Relaxed structures from a DFT study of Ag at the (10-11)[1-210] symmetric tilt grain boundary in hcp Ru

They can include metastable forms and reference structures, such as a clean host or a free molecule. Learned potentials proposed many of the starting structures, and made any amorphous part.

A periodic cell (1 Ag and 139 Ru atoms), relaxed in r2SCAN with the first 20 atoms held:
140
Lattice="6.7603 -4.8633 0 6.7603 4.8633 0 0 0 28.8611" pbc="T T T"
Ru 6.084 -2.667 0
Ru 8.788 -2.667 0
Ru 2.028 -0.428 0
Ru 4.732 -0.428 0
Ru 7.436 -0.428 0
Ru 10.14 -0.428 0
Ru 12.844 -0.428 0
Ru 4.732 2.196 0
Ru 7.436 2.196 0
Ru 10.14 2.196 0
Ru 7.436 -4.095 1.885
Ru 3.38 0.768 1.885
Ru 6.084 0.768 1.885
Ru 8.788 0.768 1.885
Ru 11.492 0.768 1.885
Ru 7.436 -4.095 26.977
Ru 3.38 0.768 26.977
Ru 6.084 0.768 26.977
Ru 8.788 0.768 26.977
Ru 11.492 0.768 26.977
Ru 4.731 -1.518 2.275
Ru 7.434 -1.517 2.275
Ru 10.138 -1.517 2.275
Ru 6.082 3.345 2.276
Ru 8.787 3.345 2.275
Ru 6.083 -3.007 3.973
Ru 8.787 -3.008 3.971
Ru 4.731 1.856 3.971
Ru 7.436 1.856 3.971
Ru 10.14 1.856 3.971
Ru 0.674 -0.39 4.293
Ru 3.379 -0.391 4.293
Ru 6.083 -0.39 4.294
Ru 8.787 -0.391 4.293
Ru 11.492 -0.39 4.293
Ru 4.73 -1.878 6.011
Ru 7.436 -1.878 6.011
Ru 10.14 -1.878 6.011
Ru 6.083 2.986 6.013
Ru 8.785 2.985 6.011
Ru 6.082 -4.122 6.358
Ru 2.026 0.743 6.356
Ru 4.731 0.744 6.356
Ru 7.433 0.744 6.357
Ru 10.138 0.742 6.356
Ru 3.379 -0.75 8.055
Ru 6.083 -0.755 8.065
Ru 8.786 -0.75 8.056
Ru 11.489 -0.748 8.058
Ru 7.437 4.115 8.058
Ru 4.729 -2.99 8.404
Ru 7.434 -2.99 8.404
Ru 3.376 1.869 8.406
Ru 6.082 1.866 8.409
Ru 8.787 1.869 8.405
Ru 2.02 0.387 10.133
Ru 4.727 0.38 10.116
Ru 7.436 0.38 10.116
Ru 10.143 0.388 10.133
Ru 12.842 0.374 10.126
Ru 3.373 -1.862 10.442
Ru 6.081 -1.869 10.449
Ru 8.79 -1.862 10.442
Ru 4.724 2.995 10.444
Ru 7.437 2.995 10.444
Ru 4.719 -3.37 12.128
Ru 7.446 -3.369 12.128
Ru 6.082 1.511 12.137
Ru 3.372 1.513 12.157
Ru 8.792 1.512 12.157
Ru 2.026 -0.785 12.544
Ru 10.135 -0.786 12.544
Ru 4.722 -0.728 12.49
Ru 7.439 -0.728 12.491
Ru 6.08 4.086 12.54
Ru 3.324 -2.236 14.431
Ag 6.081 -2.204 14.43
Ru 8.838 -2.237 14.431
Ru 0.679 0.375 14.431
Ru 3.389 0.38 14.431
Ru 6.08 0.448 14.431
Ru 8.772 0.38 14.431
Ru 11.481 0.376 14.431
Ru 4.699 2.646 14.431
Ru 7.463 2.646 14.432
Ru 2.026 -0.786 16.318
Ru 10.134 -0.786 16.318
Ru 6.08 4.086 16.322
Ru 4.722 -0.728 16.372
Ru 7.438 -0.728 16.372
Ru 4.719 -3.369 16.735
Ru 7.445 -3.369 16.734
Ru 3.371 1.514 16.704
Ru 6.082 1.512 16.724
Ru 8.792 1.513 16.705
Ru 3.372 -1.862 18.42
Ru 6.081 -1.869 18.413
Ru 8.79 -1.863 18.42
Ru 4.724 2.995 18.418
Ru 7.437 2.995 18.419
Ru 2.02 0.386 18.729
Ru 4.727 0.379 18.746
Ru 7.436 0.379 18.746
Ru 10.142 0.387 18.729
Ru 12.841 0.373 18.736
Ru 4.729 -2.992 20.458
Ru 7.434 -2.991 20.458
Ru 3.376 1.867 20.456
Ru 6.081 1.864 20.453
Ru 8.787 1.868 20.456
Ru 3.379 -0.751 20.807
Ru 6.082 -0.756 20.797
Ru 8.786 -0.751 20.806
Ru 11.488 -0.749 20.804
Ru 7.437 4.115 20.804
Ru 6.082 -4.122 22.503
Ru 2.026 0.743 22.505
Ru 4.731 0.745 22.505
Ru 7.433 0.745 22.505
Ru 10.139 0.743 22.506
Ru 6.083 2.986 22.849
Ru 4.731 -1.878 22.851
Ru 7.436 -1.878 22.852
Ru 10.14 -1.877 22.851
Ru 8.786 2.986 22.851
Ru 0.674 -0.39 24.569
Ru 3.379 -0.39 24.57
Ru 6.083 -0.39 24.568
Ru 8.787 -0.391 24.57
Ru 11.492 -0.39 24.569
Ru 6.083 -3.008 24.889
Ru 8.787 -3.008 24.891
Ru 4.731 1.856 24.891
Ru 7.435 1.856 24.89
Ru 10.14 1.855 24.891
Ru 4.731 -1.519 26.587
Ru 7.434 -1.519 26.587
Ru 10.138 -1.519 26.587
Ru 6.083 3.344 26.587
Ru 8.787 3.344 26.587

A periodic cell (1 Ag and 139 Ru atoms), relaxed in r2SCAN with the first 20 atoms held:
140
Lattice="6.7603 -4.8633 0 6.7603 4.8633 0 0 0 28.8611" pbc="T T T"
Ru 6.084 -2.667 0
Ru 8.788 -2.667 0
Ru 2.028 -0.428 0
Ru 4.732 -0.428 0
Ru 7.436 -0.428 0
Ru 10.14 -0.428 0
Ru 12.844 -0.428 0
Ru 4.732 2.196 0
Ru 7.436 2.196 0
Ru 10.14 2.196 0
Ru 7.436 -4.095 1.885
Ru 3.38 0.768 1.885
Ru 6.084 0.768 1.885
Ru 8.788 0.768 1.885
Ru 11.492 0.768 1.885
Ru 7.436 -4.095 26.977
Ru 3.38 0.768 26.977
Ru 6.084 0.768 26.977
Ru 8.788 0.768 26.977
Ru 11.492 0.768 26.977
Ru 4.73 -1.517 2.275
Ru 7.434 -1.519 2.276
Ru 10.138 -1.517 2.275
Ru 6.083 3.346 2.275
Ru 8.786 3.346 2.275
Ru 6.083 -3.007 3.971
Ru 8.788 -3.007 3.971
Ru 4.733 1.857 3.972
Ru 7.435 1.858 3.974
Ru 10.138 1.857 3.972
Ru 0.675 -0.391 4.293
Ru 3.379 -0.39 4.294
Ru 6.085 -0.389 4.293
Ru 8.785 -0.389 4.293
Ru 11.491 -0.389 4.294
Ru 4.731 -1.878 6.006
Ru 7.435 -1.882 6.019
Ru 10.138 -1.878 6.006
Ru 6.081 2.99 6.009
Ru 8.789 2.99 6.009
Ru 6.081 -4.116 6.355
Ru 2.026 0.748 6.355
Ru 4.728 0.744 6.356
Ru 7.434 0.742 6.359
Ru 10.139 0.744 6.356
Ru 6.081 -0.746 8.05
Ru 8.788 -0.747 8.05
Ru 3.369 -0.738 8.076
Ru 11.499 -0.737 8.075
Ru 7.434 4.107 8.063
Ru 4.725 -2.986 8.401
Ru 7.433 -2.991 8.413
Ru 3.38 1.877 8.402
Ru 6.081 1.869 8.408
Ru 8.784 1.868 8.408
Ru 2.045 0.365 10.095
Ru 4.719 0.385 10.125
Ru 7.432 0.376 10.126
Ru 10.148 0.385 10.125
Ru 12.821 0.365 10.095
Ru 6.062 -1.829 10.409
Ru 8.803 -1.828 10.409
Ru 3.373 -1.874 10.457
Ru 4.731 2.989 10.457
Ru 7.432 3.006 10.457
Ru 4.697 -3.363 12.15
Ag 7.433 -3.316 12.178
Ru 3.409 1.5 12.15
Ru 6.064 1.496 12.156
Ru 8.802 1.496 12.156
Ru 7.431 -0.674 12.519
Ru 2.029 -0.841 12.568
Ru 4.742 -0.799 12.55
Ru 10.121 -0.799 12.55
Ru 6.073 4.023 12.569
Ru 3.385 -2.221 14.435
Ru 3.374 0.404 14.426
Ru 6.075 0.401 14.44
Ru 8.789 0.4 14.439
Ru 11.489 0.404 14.426
Ru 4.718 2.642 14.434
Ru 7.432 2.636 14.416
Ru 6.069 -2.208 14.52
Ru 8.795 -2.208 14.521
Ru 0.672 0.374 14.47
Ru 2.016 -0.773 16.329
Ru 4.722 -0.787 16.326
Ru 7.431 -0.784 16.334
Ru 10.142 -0.786 16.326
Ru 6.087 4.091 16.329
Ru 4.729 -3.366 16.711
Ru 7.433 -3.358 16.726
Ru 3.377 1.498 16.711
Ru 6.08 1.51 16.721
Ru 8.786 1.51 16.721
Ru 3.381 -1.873 18.417
Ru 6.079 -1.873 18.416
Ru 8.787 -1.873 18.416
Ru 4.724 2.99 18.417
Ru 7.433 2.992 18.416
Ru 2.027 0.371 18.742
Ru 4.73 0.373 18.734
Ru 7.433 0.375 18.735
Ru 10.135 0.373 18.735
Ru 12.838 0.372 18.742
Ru 4.728 -3.001 20.455
Ru 7.433 -3 20.456
Ru 3.378 1.862 20.455
Ru 6.081 1.865 20.456
Ru 8.784 1.864 20.456
Ru 3.378 -0.757 20.802
Ru 6.081 -0.755 20.804
Ru 8.786 -0.755 20.803
Ru 11.49 -0.757 20.802
Ru 7.434 4.105 20.801
Ru 6.082 -4.123 22.504
Ru 2.026 0.74 22.504
Ru 4.73 0.738 22.504
Ru 7.434 0.74 22.504
Ru 10.138 0.738 22.505
Ru 7.435 -1.881 22.849
Ru 4.731 -1.882 22.851
Ru 10.139 -1.882 22.851
Ru 6.082 2.983 22.85
Ru 8.787 2.983 22.85
Ru 0.675 -0.393 24.569
Ru 3.379 -0.393 24.569
Ru 6.083 -0.393 24.568
Ru 8.787 -0.393 24.568
Ru 11.491 -0.393 24.569
Ru 6.083 -3.01 24.89
Ru 8.787 -3.01 24.89
Ru 4.731 1.854 24.89
Ru 7.435 1.853 24.89
Ru 10.139 1.854 24.89
Ru 4.73 -1.52 26.587
Ru 7.435 -1.52 26.587
Ru 10.139 -1.52 26.587
Ru 6.082 3.344 26.586
Ru 8.787 3.344 26.587

A periodic cell (1 Ag and 139 Ru atoms), relaxed in r2SCAN with the first 20 atoms held:
140
Lattice="6.7603 -4.8633 0 6.7603 4.8633 0 0 0 28.8611" pbc="T T T"
Ru 6.084 -2.667 0
Ru 8.788 -2.667 0
Ru 2.028 -0.428 0
Ru 4.732 -0.428 0
Ru 7.436 -0.428 0
Ru 10.14 -0.428 0
Ru 12.844 -0.428 0
Ru 4.732 2.196 0
Ru 7.436 2.196 0
Ru 10.14 2.196 0
Ru 7.436 -4.095 1.885
Ru 3.38 0.768 1.885
Ru 6.084 0.768 1.885
Ru 8.788 0.768 1.885
Ru 11.492 0.768 1.885
Ru 7.436 -4.095 26.977
Ru 3.38 0.768 26.977
Ru 6.084 0.768 26.977
Ru 8.788 0.768 26.977
Ru 11.492 0.768 26.977
Ru 4.73 -1.519 2.275
Ru 7.435 -1.518 2.277
Ru 10.138 -1.519 2.275
Ru 6.082 3.345 2.274
Ru 8.786 3.345 2.275
Ru 6.083 -3.009 3.972
Ru 8.788 -3.009 3.972
Ru 4.732 1.854 3.971
Ru 7.435 1.855 3.973
Ru 10.139 1.854 3.971
Ru 0.675 -0.39 4.295
Ru 3.379 -0.392 4.294
Ru 6.082 -0.393 4.294
Ru 8.788 -0.393 4.294
Ru 11.491 -0.392 4.293
Ru 4.729 -1.883 6.014
Ru 7.435 -1.881 6.01
Ru 10.141 -1.883 6.014
Ru 6.081 2.983 6.012
Ru 8.789 2.983 6.012
Ru 6.082 -4.123 6.355
Ru 2.026 0.741 6.355
Ru 4.731 0.738 6.354
Ru 7.434 0.736 6.363
Ru 10.137 0.739 6.355
Ru 3.381 -0.758 8.063
Ru 11.489 -0.758 8.063
Ru 6.077 -0.749 8.055
Ru 8.791 -0.749 8.055
Ru 7.434 4.105 8.06
Ru 4.736 -2.994 8.414
Ru 7.433 -3.001 8.414
Ru 3.37 1.869 8.415
Ru 6.078 1.867 8.402
Ru 8.788 1.867 8.402
Ru 2.03 0.368 10.127
Ru 4.733 0.376 10.137
Ru 7.434 0.41 10.098
Ru 10.134 0.375 10.138
Ru 12.837 0.369 10.128
Ru 6.064 -1.886 10.416
Ru 8.802 -1.886 10.416
Ru 3.384 -1.867 10.454
Ru 4.722 2.997 10.454
Ru 7.433 2.99 10.459
Ru 7.434 -3.464 12.133
Ru 6.074 1.531 12.145
Ru 8.793 1.53 12.146
Ru 4.745 -3.352 12.156
Ru 3.363 1.512 12.156
Ag 7.433 -0.85 12.531
Ru 6.053 4.073 12.55
Ru 2.051 -0.79 12.55
Ru 4.686 -0.783 12.553
Ru 10.179 -0.784 12.553
Ru 0.672 0.413 14.437
Ru 3.381 0.402 14.439
Ru 6.081 0.425 14.441
Ru 8.783 0.426 14.442
Ru 11.483 0.402 14.439
Ru 3.382 -2.207 14.454
Ru 6.057 -2.24 14.531
Ru 8.808 -2.24 14.531
Ru 7.432 2.646 14.45
Ru 4.723 2.655 14.453
Ru 2.022 -0.775 16.326
Ru 4.728 -0.768 16.334
Ru 7.431 -0.781 16.322
Ru 10.135 -0.768 16.334
Ru 6.081 4.088 16.326
Ru 7.433 -3.354 16.714
Ru 4.733 -3.348 16.706
Ru 3.372 1.516 16.705
Ru 6.081 1.511 16.717
Ru 8.785 1.511 16.717
Ru 3.378 -1.866 18.415
Ru 6.081 -1.863 18.418
Ru 8.784 -1.863 18.418
Ru 4.726 2.997 18.415
Ru 7.433 2.994 18.412
Ru 2.026 0.38 18.739
Ru 4.73 0.379 18.742
Ru 7.433 0.382 18.732
Ru 10.136 0.38 18.742
Ru 12.839 0.379 18.74
Ru 4.729 -2.994 20.454
Ru 7.433 -2.996 20.455
Ru 3.376 1.869 20.454
Ru 6.082 1.869 20.456
Ru 8.784 1.869 20.456
Ru 3.376 -0.751 20.8
Ru 6.082 -0.752 20.803
Ru 8.785 -0.752 20.803
Ru 11.491 -0.751 20.8
Ru 7.434 4.111 20.799
Ru 6.082 -4.12 22.504
Ru 2.025 0.744 22.504
Ru 4.73 0.743 22.504
Ru 7.434 0.743 22.503
Ru 10.138 0.743 22.504
Ru 4.731 -1.878 22.85
Ru 7.435 -1.877 22.849
Ru 10.139 -1.877 22.85
Ru 6.083 2.986 22.85
Ru 8.787 2.986 22.85
Ru 0.675 -0.39 24.568
Ru 3.379 -0.39 24.569
Ru 6.083 -0.39 24.568
Ru 8.787 -0.39 24.568
Ru 11.49 -0.39 24.569
Ru 6.083 -3.008 24.89
Ru 8.787 -3.008 24.89
Ru 4.731 1.856 24.889
Ru 7.435 1.856 24.889
Ru 10.139 1.856 24.889
Ru 4.73 -1.519 26.586
Ru 7.434 -1.519 26.586
Ru 10.139 -1.519 26.586
Ru 6.082 3.344 26.586
Ru 8.786 3.344 26.586

A periodic cell (1 Ag and 139 Ru atoms), relaxed in r2SCAN with the first 20 atoms held:
140
Lattice="6.7603 -4.8633 0 6.7603 4.8633 0 0 0 28.8611" pbc="T T T"
Ru 6.084 -2.667 0
Ru 8.788 -2.667 0
Ru 2.028 -0.428 0
Ru 4.732 -0.428 0
Ru 7.436 -0.428 0
Ru 10.14 -0.428 0
Ru 12.844 -0.428 0
Ru 4.732 2.196 0
Ru 7.436 2.196 0
Ru 10.14 2.196 0
Ru 7.436 -4.095 1.885
Ru 3.38 0.768 1.885
Ru 6.084 0.768 1.885
Ru 8.788 0.768 1.885
Ru 11.492 0.768 1.885
Ru 7.436 -4.095 26.977
Ru 3.38 0.768 26.977
Ru 6.084 0.768 26.977
Ru 8.788 0.768 26.977
Ru 11.492 0.768 26.977
Ru 4.73 -1.518 2.276
Ru 7.434 -1.517 2.276
Ru 10.138 -1.518 2.275
Ru 6.082 3.345 2.275
Ru 8.787 3.345 2.275
Ru 6.083 -3.007 3.972
Ru 8.787 -3.007 3.972
Ru 4.731 1.855 3.971
Ru 7.435 1.856 3.974
Ru 10.14 1.855 3.972
Ru 0.675 -0.389 4.295
Ru 3.378 -0.391 4.293
Ru 6.083 -0.39 4.292
Ru 8.786 -0.39 4.293
Ru 11.491 -0.391 4.293
Ru 4.731 -1.876 6.012
Ru 7.434 -1.876 6.011
Ru 10.139 -1.877 6.012
Ru 6.082 2.985 6.012
Ru 8.787 2.985 6.012
Ru 6.08 -4.121 6.357
Ru 2.027 0.743 6.357
Ru 4.73 0.745 6.358
Ru 7.433 0.745 6.359
Ru 10.137 0.744 6.358
Ru 3.38 -0.753 8.063
Ru 6.081 -0.75 8.06
Ru 8.787 -0.751 8.059
Ru 11.488 -0.752 8.063
Ru 7.434 4.115 8.057
Ru 4.731 -2.995 8.402
Ru 7.433 -2.995 8.409
Ru 3.375 1.868 8.402
Ru 6.081 1.871 8.405
Ru 8.785 1.871 8.405
Ru 2.028 0.388 10.122
Ru 4.726 0.383 10.126
Ru 7.433 0.382 10.128
Ru 10.14 0.382 10.126
Ru 12.838 0.388 10.122
Ru 6.073 -1.86 10.44
Ru 8.792 -1.86 10.44
Ru 3.366 -1.858 10.459
Ru 4.739 3.005 10.458
Ru 7.433 2.995 10.453
Ru 4.739 -3.356 12.149
Ru 7.434 -3.315 12.095
Ru 3.368 1.507 12.149
Ru 6.081 1.502 12.151
Ru 8.786 1.501 12.15
Ru 2.055 -0.797 12.49
Ru 4.723 -0.769 12.533
Ru 10.141 -0.769 12.534
Ru 6.048 4.067 12.489
Ru 7.432 -0.78 12.556
Ru 3.372 -2.191 14.431
Ru 6.078 -2.147 14.431
Ru 8.786 -2.147 14.431
Ag 0.67 0.396 14.431
Ru 3.388 0.421 14.431
Ru 6.054 0.421 14.431
Ru 8.81 0.421 14.431
Ru 11.475 0.421 14.431
Ru 7.433 2.589 14.431
Ru 4.733 2.673 14.432
Ru 4.723 -0.769 16.328
Ru 7.431 -0.78 16.306
Ru 10.14 -0.769 16.328
Ru 2.056 -0.796 16.372
Ru 6.048 4.067 16.372
Ru 4.738 -3.355 16.712
Ru 3.368 1.508 16.712
Ru 6.081 1.503 16.711
Ru 8.785 1.502 16.711
Ru 7.434 -3.313 16.766
Ru 3.366 -1.858 18.403
Ru 6.073 -1.86 18.422
Ru 8.792 -1.859 18.422
Ru 4.739 3.005 18.403
Ru 7.433 2.996 18.409
Ru 2.027 0.389 18.739
Ru 4.726 0.383 18.735
Ru 7.432 0.382 18.734
Ru 10.139 0.383 18.735
Ru 12.838 0.389 18.739
Ru 4.731 -2.996 20.459
Ru 7.433 -2.996 20.453
Ru 3.374 1.868 20.46
Ru 6.081 1.87 20.457
Ru 8.784 1.87 20.457
Ru 3.38 -0.753 20.799
Ru 6.081 -0.751 20.802
Ru 8.787 -0.751 20.803
Ru 11.488 -0.753 20.799
Ru 7.434 4.114 20.805
Ru 6.08 -4.12 22.504
Ru 2.027 0.744 22.504
Ru 4.731 0.745 22.503
Ru 7.434 0.746 22.502
Ru 10.138 0.745 22.503
Ru 4.731 -1.876 22.85
Ru 7.435 -1.876 22.851
Ru 10.139 -1.876 22.85
Ru 6.083 2.987 22.85
Ru 8.787 2.987 22.851
Ru 0.675 -0.389 24.567
Ru 3.378 -0.39 24.569
Ru 6.083 -0.389 24.57
Ru 8.787 -0.389 24.57
Ru 11.492 -0.39 24.569
Ru 6.083 -3.008 24.89
Ru 8.787 -3.008 24.89
Ru 4.731 1.855 24.89
Ru 7.435 1.856 24.888
Ru 10.14 1.855 24.89
Ru 4.731 -1.519 26.587
Ru 7.435 -1.518 26.585
Ru 10.138 -1.519 26.586
Ru 6.082 3.344 26.587
Ru 8.787 3.344 26.587

A periodic cell (140 Ru atoms), relaxed in r2SCAN with the first 20 atoms held:
140
Lattice="6.7603 -4.8633 0 6.7603 4.8633 0 0 0 28.8611" pbc="T T T"
Ru 6.084 -2.667 0
Ru 8.788 -2.667 0
Ru 2.028 -0.428 0
Ru 4.732 -0.428 0
Ru 7.436 -0.428 0
Ru 10.14 -0.428 0
Ru 12.844 -0.428 0
Ru 4.732 2.196 0
Ru 7.436 2.196 0
Ru 10.14 2.196 0
Ru 7.436 -4.095 1.885
Ru 3.38 0.768 1.885
Ru 6.084 0.768 1.885
Ru 8.788 0.768 1.885
Ru 11.492 0.768 1.885
Ru 7.436 -4.095 26.977
Ru 3.38 0.768 26.977
Ru 6.084 0.768 26.977
Ru 8.788 0.768 26.977
Ru 11.492 0.768 26.977
Ru 4.73 -1.518 2.277
Ru 7.434 -1.518 2.278
Ru 10.138 -1.518 2.278
Ru 6.082 3.345 2.277
Ru 8.786 3.345 2.278
Ru 6.083 -3.008 3.975
Ru 8.787 -3.008 3.975
Ru 4.731 1.855 3.975
Ru 7.435 1.855 3.975
Ru 10.139 1.855 3.975
Ru 0.675 -0.391 4.297
Ru 3.379 -0.391 4.297
Ru 6.083 -0.391 4.297
Ru 8.787 -0.391 4.297
Ru 11.491 -0.391 4.297
Ru 4.731 -1.88 6.017
Ru 7.435 -1.88 6.017
Ru 10.139 -1.88 6.017
Ru 6.083 2.984 6.017
Ru 8.787 2.984 6.017
Ru 6.082 -4.122 6.363
Ru 2.025 0.741 6.363
Ru 4.73 0.741 6.363
Ru 7.434 0.741 6.363
Ru 10.138 0.741 6.363
Ru 3.378 -0.753 8.067
Ru 6.082 -0.753 8.067
Ru 8.786 -0.753 8.067
Ru 11.491 -0.753 8.067
Ru 7.434 4.11 8.067
Ru 4.729 -2.996 8.413
Ru 7.433 -2.996 8.413
Ru 3.377 1.867 8.413
Ru 6.081 1.867 8.413
Ru 8.785 1.867 8.413
Ru 2.025 0.379 10.133
Ru 4.729 0.379 10.133
Ru 7.433 0.379 10.133
Ru 10.137 0.379 10.133
Ru 12.841 0.379 10.133
Ru 3.377 -1.867 10.455
Ru 6.081 -1.867 10.455
Ru 8.785 -1.867 10.455
Ru 4.729 2.996 10.455
Ru 7.433 2.996 10.455
Ru 4.73 -3.357 12.154
Ru 7.434 -3.357 12.154
Ru 3.378 1.506 12.154
Ru 6.082 1.506 12.154
Ru 8.786 1.506 12.154
Ru 2.024 -0.779 12.544
Ru 4.728 -0.779 12.544
Ru 7.432 -0.779 12.544
Ru 10.136 -0.779 12.544
Ru 6.08 4.084 12.544
Ru 3.376 -2.209 14.431
Ru 6.08 -2.209 14.431
Ru 8.785 -2.209 14.431
Ru 0.672 0.413 14.43
Ru 3.376 0.413 14.43
Ru 6.08 0.413 14.43
Ru 8.784 0.413 14.43
Ru 11.488 0.414 14.43
Ru 4.728 2.655 14.431
Ru 7.432 2.655 14.431
Ru 2.023 -0.779 16.317
Ru 4.727 -0.779 16.317
Ru 7.431 -0.779 16.317
Ru 10.135 -0.779 16.317
Ru 6.079 4.084 16.317
Ru 4.729 -3.356 16.707
Ru 7.433 -3.356 16.707
Ru 3.377 1.507 16.707
Ru 6.081 1.507 16.707
Ru 8.785 1.507 16.707
Ru 3.377 -1.867 18.406
Ru 6.081 -1.867 18.406
Ru 8.785 -1.867 18.406
Ru 4.729 2.996 18.406
Ru 7.433 2.996 18.406
Ru 2.025 0.379 18.727
Ru 4.728 0.379 18.727
Ru 7.433 0.379 18.727
Ru 10.137 0.379 18.727
Ru 12.841 0.379 18.727
Ru 4.729 -2.997 20.448
Ru 7.433 -2.997 20.448
Ru 3.377 1.866 20.448
Ru 6.081 1.866 20.448
Ru 8.785 1.866 20.448
Ru 3.378 -0.754 20.794
Ru 6.082 -0.754 20.794
Ru 8.786 -0.754 20.794
Ru 11.49 -0.754 20.794
Ru 7.434 4.109 20.794
Ru 6.082 -4.122 22.498
Ru 2.026 0.742 22.498
Ru 4.73 0.742 22.498
Ru 7.434 0.742 22.498
Ru 10.138 0.742 22.498
Ru 4.731 -1.879 22.845
Ru 7.435 -1.879 22.845
Ru 10.139 -1.879 22.845
Ru 6.083 2.985 22.845
Ru 8.787 2.985 22.845
Ru 0.675 -0.391 24.565
Ru 3.379 -0.391 24.565
Ru 6.083 -0.391 24.565
Ru 8.787 -0.391 24.565
Ru 11.491 -0.391 24.565
Ru 6.083 -3.009 24.886
Ru 8.787 -3.009 24.886
Ru 4.731 1.855 24.886
Ru 7.435 1.855 24.886
Ru 10.139 1.855 24.886
Ru 4.73 -1.519 26.584
Ru 7.435 -1.519 26.584
Ru 10.139 -1.519 26.584
Ru 6.082 3.344 26.584
Ru 8.787 3.344 26.584

A slab (1 Ag and 140 Ru atoms), relaxed in r2SCAN with the first 20 atoms held:
141
Lattice="6.7603 -4.8633 0 6.7603 4.8633 0 0 0 39.89" pbc="T T F"
Ru 7.432 -4.081 17.035
Ru 3.376 0.782 17.035
Ru 6.08 0.782 17.035
Ru 8.784 0.782 17.035
Ru 11.488 0.782 17.035
Ru 6.08 -2.662 18.92
Ru 8.784 -2.662 18.92
Ru 2.024 -0.418 18.92
Ru 4.728 -0.418 18.92
Ru 7.432 -0.418 18.92
Ru 10.136 -0.418 18.92
Ru 12.84 -0.418 18.92
Ru 4.728 2.201 18.92
Ru 7.432 2.201 18.92
Ru 10.136 2.201 18.92
Ru 7.432 -4.086 20.806
Ru 3.376 0.777 20.806
Ru 6.08 0.777 20.806
Ru 8.784 0.777 20.806
Ru 11.488 0.777 20.806
Ag 6.079 -2.365 4.645
Ru 2.03 -0.723 6.502
Ru 4.71 -0.705 6.479
Ru 7.449 -0.705 6.479
Ru 10.129 -0.723 6.502
Ru 6.08 4.15 6.492
Ru 4.706 -3.382 6.786
Ru 7.45 -3.382 6.787
Ru 3.377 1.484 6.785
Ru 6.078 1.487 6.777
Ru 8.78 1.483 6.784
Ru 3.374 -1.836 8.439
Ru 6.078 -1.834 8.435
Ru 8.782 -1.836 8.439
Ru 4.73 3.023 8.437
Ru 7.427 3.024 8.437
Ru 2.025 0.396 8.768
Ru 4.725 0.401 8.774
Ru 7.43 0.401 8.773
Ru 10.129 0.396 8.768
Ru 12.838 0.396 8.762
Ru 4.729 -2.985 10.511
Ru 7.428 -2.985 10.512
Ru 3.376 1.879 10.515
Ru 6.078 1.88 10.513
Ru 8.781 1.879 10.515
Ru 3.377 -0.743 10.857
Ru 6.079 -0.742 10.852
Ru 8.781 -0.743 10.857
Ru 11.488 -0.739 10.853
Ru 7.431 4.124 10.854
Ru 6.079 -4.107 12.553
Ru 2.024 0.755 12.552
Ru 4.728 0.755 12.553
Ru 7.431 0.755 12.552
Ru 10.135 0.755 12.552
Ru 4.727 -1.865 12.902
Ru 7.432 -1.865 12.902
Ru 10.136 -1.865 12.905
Ru 6.079 3 12.904
Ru 8.783 2.998 12.905
Ru 0.671 -0.38 14.626
Ru 3.375 -0.38 14.625
Ru 6.079 -0.38 14.626
Ru 8.783 -0.38 14.625
Ru 11.488 -0.38 14.626
Ru 6.08 -2.997 14.942
Ru 8.784 -2.996 14.942
Ru 4.728 1.867 14.942
Ru 7.431 1.867 14.942
Ru 10.136 1.867 14.942
Ru 4.727 -1.508 16.642
Ru 7.431 -1.507 16.642
Ru 10.135 -1.507 16.642
Ru 6.079 3.356 16.642
Ru 8.783 3.356 16.642
Ru 4.727 -1.509 21.198
Ru 7.431 -1.509 21.198
Ru 10.136 -1.509 21.198
Ru 6.079 3.355 21.198
Ru 8.784 3.355 21.198
Ru 6.08 -2.999 22.897
Ru 8.784 -2.999 22.897
Ru 4.728 1.865 22.897
Ru 7.432 1.865 22.897
Ru 10.136 1.865 22.897
Ru 0.672 -0.382 23.218
Ru 3.376 -0.382 23.218
Ru 6.08 -0.382 23.218
Ru 8.784 -0.382 23.218
Ru 11.488 -0.382 23.218
Ru 4.728 -1.869 24.939
Ru 7.432 -1.869 24.939
Ru 10.136 -1.869 24.939
Ru 6.08 2.995 24.939
Ru 8.784 2.995 24.939
Ru 6.079 -4.112 25.283
Ru 2.023 0.751 25.283
Ru 4.727 0.751 25.283
Ru 7.431 0.751 25.283
Ru 10.135 0.751 25.283
Ru 3.375 -0.74 26.992
Ru 6.08 -0.74 26.992
Ru 8.784 -0.74 26.992
Ru 11.488 -0.74 26.992
Ru 7.432 4.123 26.992
Ru 4.727 -2.986 27.336
Ru 7.432 -2.986 27.336
Ru 3.375 1.877 27.336
Ru 6.079 1.877 27.336
Ru 8.784 1.877 27.336
Ru 2.024 0.384 29.039
Ru 4.728 0.384 29.039
Ru 7.432 0.383 29.039
Ru 10.136 0.383 29.039
Ru 12.84 0.383 29.039
Ru 3.375 -1.86 29.38
Ru 6.079 -1.86 29.38
Ru 8.783 -1.86 29.38
Ru 4.727 3.003 29.38
Ru 7.431 3.003 29.38
Ru 4.726 -3.341 31.129
Ru 7.43 -3.341 31.129
Ru 3.374 1.522 31.129
Ru 6.078 1.522 31.129
Ru 8.782 1.522 31.129
Ru 2.022 -0.715 31.453
Ru 4.727 -0.715 31.453
Ru 7.431 -0.715 31.453
Ru 10.135 -0.715 31.453
Ru 6.079 4.148 31.453
Ru 3.375 -2.251 33.11
Ru 6.079 -2.251 33.11
Ru 8.783 -2.251 33.11
Ru 4.727 2.612 33.11
Ru 7.431 2.613 33.11
Ru 0.671 0.406 33.39
Ru 3.375 0.406 33.39
Ru 6.079 0.406 33.39
Ru 8.783 0.406 33.39
Ru 11.488 0.406 33.39
